Relaxed structures from a DFT study of HCO adsorbed on N/Ti-terminated TiN(100)

They can include metastable forms and reference structures, such as a clean host or a free molecule. Learned potentials proposed many of the starting structures, and made any amorphous part.

A slab (CHN48OTi48), relaxed in rev-vdW-DF2 with the first 48 atoms held:
99
Lattice="10.7848 0 0 -4.148 9.9552 0 0 0 22.5" pbc="T T F"
N 0.01 0 6
Ti 2.084 0.415 6
N 4.158 0.83 6
Ti 6.232 1.244 6
N 8.306 1.659 6
Ti -0.405 2.074 6
N 1.669 2.489 6
Ti 3.743 2.904 6
N 5.817 3.318 6
Ti 7.891 3.733 6
N -0.82 4.148 6
Ti 1.254 4.563 6
N 3.328 4.978 6
Ti 5.402 5.392 6
N 7.476 5.807 6
Ti -1.234 6.222 6
N 0.84 6.637 6
Ti 2.914 7.052 6
N 4.988 7.466 6
Ti 7.062 7.881 6
N -1.649 8.296 6
Ti 0.425 8.711 6
N 2.499 9.126 6
Ti 4.573 9.54 6
Ti 0.01 0 8.115
N 2.084 0.415 8.115
Ti 4.158 0.83 8.115
N 6.232 1.244 8.115
Ti 8.306 1.659 8.115
N -0.405 2.074 8.115
Ti 1.669 2.489 8.115
N 3.743 2.904 8.115
Ti 5.817 3.318 8.115
N 7.891 3.733 8.115
Ti -0.82 4.148 8.115
N 1.254 4.563 8.115
Ti 3.328 4.978 8.115
N 5.402 5.392 8.115
Ti 7.476 5.807 8.115
N -1.234 6.222 8.115
Ti 0.84 6.637 8.115
N 2.914 7.052 8.115
Ti 4.988 7.466 8.115
N 7.062 7.881 8.115
Ti -1.649 8.296 8.115
N 0.425 8.711 8.115
Ti 2.499 9.126 8.115
N 4.573 9.54 8.115
Ti 2.084 0.409 10.204
N 4.161 0.833 10.239
Ti 6.236 1.244 10.208
N 8.306 1.657 10.235
Ti -0.406 2.08 10.219
N 1.672 2.488 10.236
Ti 3.745 2.905 10.213
N 5.817 3.317 10.24
Ti 7.891 3.743 10.222
N -0.819 4.15 10.234
Ti 1.251 4.569 10.224
N 3.33 4.976 10.236
Ti 5.406 5.392 10.211
N 0.833 6.634 10.246
Ti 2.905 7.048 10.22
N 4.99 7.467 10.238
Ti 7.09 7.872 10.223
Ti 0.398 8.7 10.231
N 2.495 9.124 10.236
Ti 4.574 9.539 10.207
N -4.14 9.953 10.237
N 7.474 5.806 10.254
Ti -1.258 6.225 10.272
N -1.652 8.3 10.29
Ti 10.758 0.006 12.226
Ti 4.19 0.849 12.23
Ti 8.291 1.645 12.227
Ti 1.69 2.487 12.226
Ti 5.812 3.304 12.234
Ti -0.789 4.037 12.215
Ti 3.34 4.963 12.231
Ti 0.94 6.643 12.233
Ti 4.966 7.474 12.226
Ti 2.503 9.135 12.226
Ti 7.398 5.781 12.303
N 7.027 7.894 12.317
N 2.087 0.438 12.398
N 6.234 1.245 12.381
N -0.402 2.052 12.393
N 3.748 2.906 12.382
N 7.896 3.718 12.39
N 1.254 4.559 12.388
N 5.398 5.389 12.389
N -1.218 6.144 12.448
N 2.921 7.051 12.392
Ti -1.661 8.466 12.401
N 0.441 8.713 12.371
N 4.57 9.539 12.375
C -1.733 6.365 13.765
O -1.712 7.644 14.181
H -1.513 5.599 14.538

A slab (CHN48OTi48), relaxed in rev-vdW-DF2 with the first 48 atoms held:
99
Lattice="10.7848 0 0 -4.148 9.9552 0 0 0 22.5" pbc="T T F"
N 0.01 0 6
Ti 2.084 0.415 6
N 4.158 0.83 6
Ti 6.232 1.244 6
N 8.306 1.659 6
Ti -0.405 2.074 6
N 1.669 2.489 6
Ti 3.743 2.904 6
N 5.817 3.318 6
Ti 7.891 3.733 6
N -0.82 4.148 6
Ti 1.254 4.563 6
N 3.328 4.978 6
Ti 5.402 5.392 6
N 7.476 5.807 6
Ti -1.234 6.222 6
N 0.84 6.637 6
Ti 2.914 7.052 6
N 4.988 7.466 6
Ti 7.062 7.881 6
N -1.649 8.296 6
Ti 0.425 8.711 6
N 2.499 9.126 6
Ti 4.573 9.54 6
Ti 0.01 0 8.115
N 2.084 0.415 8.115
Ti 4.158 0.83 8.115
N 6.232 1.244 8.115
Ti 8.306 1.659 8.115
N -0.405 2.074 8.115
Ti 1.669 2.489 8.115
N 3.743 2.904 8.115
Ti 5.817 3.318 8.115
N 7.891 3.733 8.115
Ti -0.82 4.148 8.115
N 1.254 4.563 8.115
Ti 3.328 4.978 8.115
N 5.402 5.392 8.115
Ti 7.476 5.807 8.115
N -1.234 6.222 8.115
Ti 0.84 6.637 8.115
N 2.914 7.052 8.115
Ti 4.988 7.466 8.115
N 7.062 7.881 8.115
Ti -1.649 8.296 8.115
N 0.425 8.711 8.115
Ti 2.499 9.126 8.115
N 4.573 9.54 8.115
N 0.01 -0.001 10.245
Ti 2.112 0.427 10.229
Ti 6.217 1.209 10.227
N 8.306 1.657 10.248
Ti -0.392 2.081 10.22
N 1.674 2.485 10.245
Ti 3.743 2.873 10.229
N 5.816 3.317 10.244
Ti 7.897 3.742 10.222
N -0.818 4.147 10.241
Ti 1.253 4.549 10.219
N 3.329 4.978 10.245
Ti 5.404 5.409 10.219
N 7.474 5.809 10.24
Ti -1.241 6.213 10.222
N 0.841 6.638 10.248
Ti 2.915 7.085 10.229
N 4.982 7.47 10.247
Ti 7.047 7.873 10.219
N -1.648 8.297 10.243
Ti 0.451 8.738 10.227
Ti 4.542 9.526 10.229
N 4.162 0.827 10.264
N 2.496 9.127 10.251
Ti 0.012 -0.001 12.232
Ti 8.315 1.664 12.235
Ti 1.674 2.486 12.245
Ti 5.818 3.323 12.229
Ti -0.819 4.147 12.238
Ti 3.33 4.976 12.232
Ti 7.474 5.809 12.236
Ti 0.838 6.627 12.234
Ti 4.981 7.471 12.247
Ti -1.653 8.293 12.228
N 6.252 1.288 12.289
N 0.392 8.675 12.289
N 2.078 0.408 12.392
Ti 4.16 0.827 12.386
N -0.403 2.072 12.383
N 3.747 2.912 12.392
N 7.892 3.734 12.387
N 1.257 4.561 12.383
N 5.401 5.395 12.381
N -1.235 6.221 12.387
N 2.912 7.043 12.396
N 7.059 7.882 12.381
Ti 2.491 9.131 12.42
N 4.58 9.545 12.396
O 4.777 0.415 14.387
C 1.684 9.668 14.408
H 2.026 9.44 15.455

A slab (CHN48OTi48), relaxed in rev-vdW-DF2 with the first 48 atoms held:
99
Lattice="10.7848 0 0 -4.148 9.9552 0 0 0 22.5" pbc="T T F"
N 0.01 0 6
Ti 2.084 0.415 6
N 4.158 0.83 6
Ti 6.232 1.244 6
N 8.306 1.659 6
Ti -0.405 2.074 6
N 1.669 2.489 6
Ti 3.743 2.904 6
N 5.817 3.318 6
Ti 7.891 3.733 6
N -0.82 4.148 6
Ti 1.254 4.563 6
N 3.328 4.978 6
Ti 5.402 5.392 6
N 7.476 5.807 6
Ti -1.234 6.222 6
N 0.84 6.637 6
Ti 2.914 7.052 6
N 4.988 7.466 6
Ti 7.062 7.881 6
N -1.649 8.296 6
Ti 0.425 8.711 6
N 2.499 9.126 6
Ti 4.573 9.54 6
Ti 0.01 0 8.115
N 2.084 0.415 8.115
Ti 4.158 0.83 8.115
N 6.232 1.244 8.115
Ti 8.306 1.659 8.115
N -0.405 2.074 8.115
Ti 1.669 2.489 8.115
N 3.743 2.904 8.115
Ti 5.817 3.318 8.115
N 7.891 3.733 8.115
Ti -0.82 4.148 8.115
N 1.254 4.563 8.115
Ti 3.328 4.978 8.115
N 5.402 5.392 8.115
Ti 7.476 5.807 8.115
N -1.234 6.222 8.115
Ti 0.84 6.637 8.115
N 2.914 7.052 8.115
Ti 4.988 7.466 8.115
N 7.062 7.881 8.115
Ti -1.649 8.296 8.115
N 0.425 8.711 8.115
Ti 2.499 9.126 8.115
N 4.573 9.54 8.115
N 0.011 0.003 10.232
Ti 2.077 0.425 10.221
N 4.16 0.828 10.236
Ti 6.236 1.243 10.218
Ti 3.738 2.9 10.216
N 5.821 3.319 10.238
Ti 7.921 3.73 10.23
Ti 1.232 4.553 10.235
N 3.326 4.976 10.237
Ti 5.403 5.389 10.206
N 7.473 5.808 10.239
Ti -1.235 6.219 10.204
N 0.842 6.641 10.237
Ti 2.917 7.052 10.205
N 4.987 7.461 10.234
Ti 7.058 7.888 10.22
N -1.647 8.299 10.234
Ti 0.427 8.713 10.209
N 2.498 9.123 10.237
Ti 4.573 9.544 10.224
N 8.303 1.659 10.25
Ti -0.408 2.079 10.275
N 1.671 2.488 10.25
N -0.821 4.151 10.273
Ti 4.177 0.814 12.231
Ti 5.803 3.329 12.228
Ti 3.333 4.989 12.227
Ti 7.44 5.816 12.23
Ti 0.87 6.655 12.226
Ti 4.971 7.453 12.227
Ti -1.629 8.295 12.225
Ti 2.492 9.104 12.23
Ti 6.668 9.833 12.214
Ti 8.198 1.614 12.255
Ti 1.787 2.493 12.251
Ti -0.848 4.334 12.34
N 2.081 0.409 12.392
N 6.227 1.24 12.385
N 3.75 2.904 12.387
N 7.88 3.729 12.356
N 1.264 4.564 12.366
N 5.401 5.39 12.377
N -1.237 6.254 12.396
N 2.914 7.049 12.381
N 7.063 7.859 12.39
N 0.429 8.713 12.379
N 4.577 9.531 12.397
N -0.394 2.004 12.529
C -0.5 2.331 13.863
O -0.717 3.551 14.237
H -0.373 1.556 14.643

A slab (CHN48OTi48), relaxed in rev-vdW-DF2 with the first 48 atoms held:
99
Lattice="10.7848 0 0 -4.148 9.9552 0 0 0 22.5" pbc="T T F"
N 0.01 0 6
Ti 2.084 0.415 6
N 4.158 0.83 6
Ti 6.232 1.244 6
N 8.306 1.659 6
Ti -0.405 2.074 6
N 1.669 2.489 6
Ti 3.743 2.904 6
N 5.817 3.318 6
Ti 7.891 3.733 6
N -0.82 4.148 6
Ti 1.254 4.563 6
N 3.328 4.978 6
Ti 5.402 5.392 6
N 7.476 5.807 6
Ti -1.234 6.222 6
N 0.84 6.637 6
Ti 2.914 7.052 6
N 4.988 7.466 6
Ti 7.062 7.881 6
N -1.649 8.296 6
Ti 0.425 8.711 6
N 2.499 9.126 6
Ti 4.573 9.54 6
Ti 0.01 0 8.115
N 2.084 0.415 8.115
Ti 4.158 0.83 8.115
N 6.232 1.244 8.115
Ti 8.306 1.659 8.115
N -0.405 2.074 8.115
Ti 1.669 2.489 8.115
N 3.743 2.904 8.115
Ti 5.817 3.318 8.115
N 7.891 3.733 8.115
Ti -0.82 4.148 8.115
N 1.254 4.563 8.115
Ti 3.328 4.978 8.115
N 5.402 5.392 8.115
Ti 7.476 5.807 8.115
N -1.234 6.222 8.115
Ti 0.84 6.637 8.115
N 2.914 7.052 8.115
Ti 4.988 7.466 8.115
N 7.062 7.881 8.115
Ti -1.649 8.296 8.115
N 0.425 8.711 8.115
Ti 2.499 9.126 8.115
N 4.573 9.54 8.115
Ti 2.072 0.417 10.221
N 4.156 0.827 10.234
Ti 6.234 1.246 10.204
N 1.666 2.487 10.232
Ti 3.735 2.904 10.22
N 5.815 3.321 10.239
Ti 7.906 3.707 10.23
Ti 1.251 4.561 10.224
N 3.333 4.98 10.234
Ti 5.405 5.393 10.206
N 7.478 5.803 10.238
Ti -1.231 6.219 10.218
N 0.842 6.639 10.237
Ti 2.915 7.048 10.205
N 4.989 7.469 10.237
Ti 7.063 7.888 10.216
N -1.647 8.295 10.236
Ti 0.424 8.709 10.209
N 2.496 9.122 10.237
Ti 4.573 9.565 10.235
N 0.011 -0.001 10.251
N 8.303 1.66 10.273
Ti -0.411 2.075 10.275
N -0.82 4.151 10.25
Ti 4.167 0.811 12.225
Ti 1.79 2.516 12.214
Ti 5.795 3.349 12.23
Ti 3.334 4.998 12.227
Ti 7.461 5.816 12.228
Ti 0.857 6.651 12.23
Ti 4.979 7.458 12.227
Ti -1.628 8.285 12.231
Ti 2.493 9.091 12.226
Ti 8.123 1.614 12.34
Ti -0.82 4.265 12.255
Ti -4.096 9.845 12.251
N 2.087 0.42 12.392
N 6.202 1.234 12.396
N 3.764 2.911 12.39
N 7.89 3.745 12.355
N 1.265 4.562 12.397
N 5.404 5.395 12.377
N -1.232 6.229 12.385
N 2.916 7.052 12.381
N 7.064 7.875 12.387
N 0.425 8.707 12.379
N 4.575 9.531 12.366
N -0.336 2.092 12.529
C -0.681 2.073 13.862
O 8.896 1.8 14.236
H 0.083 2.26 14.642
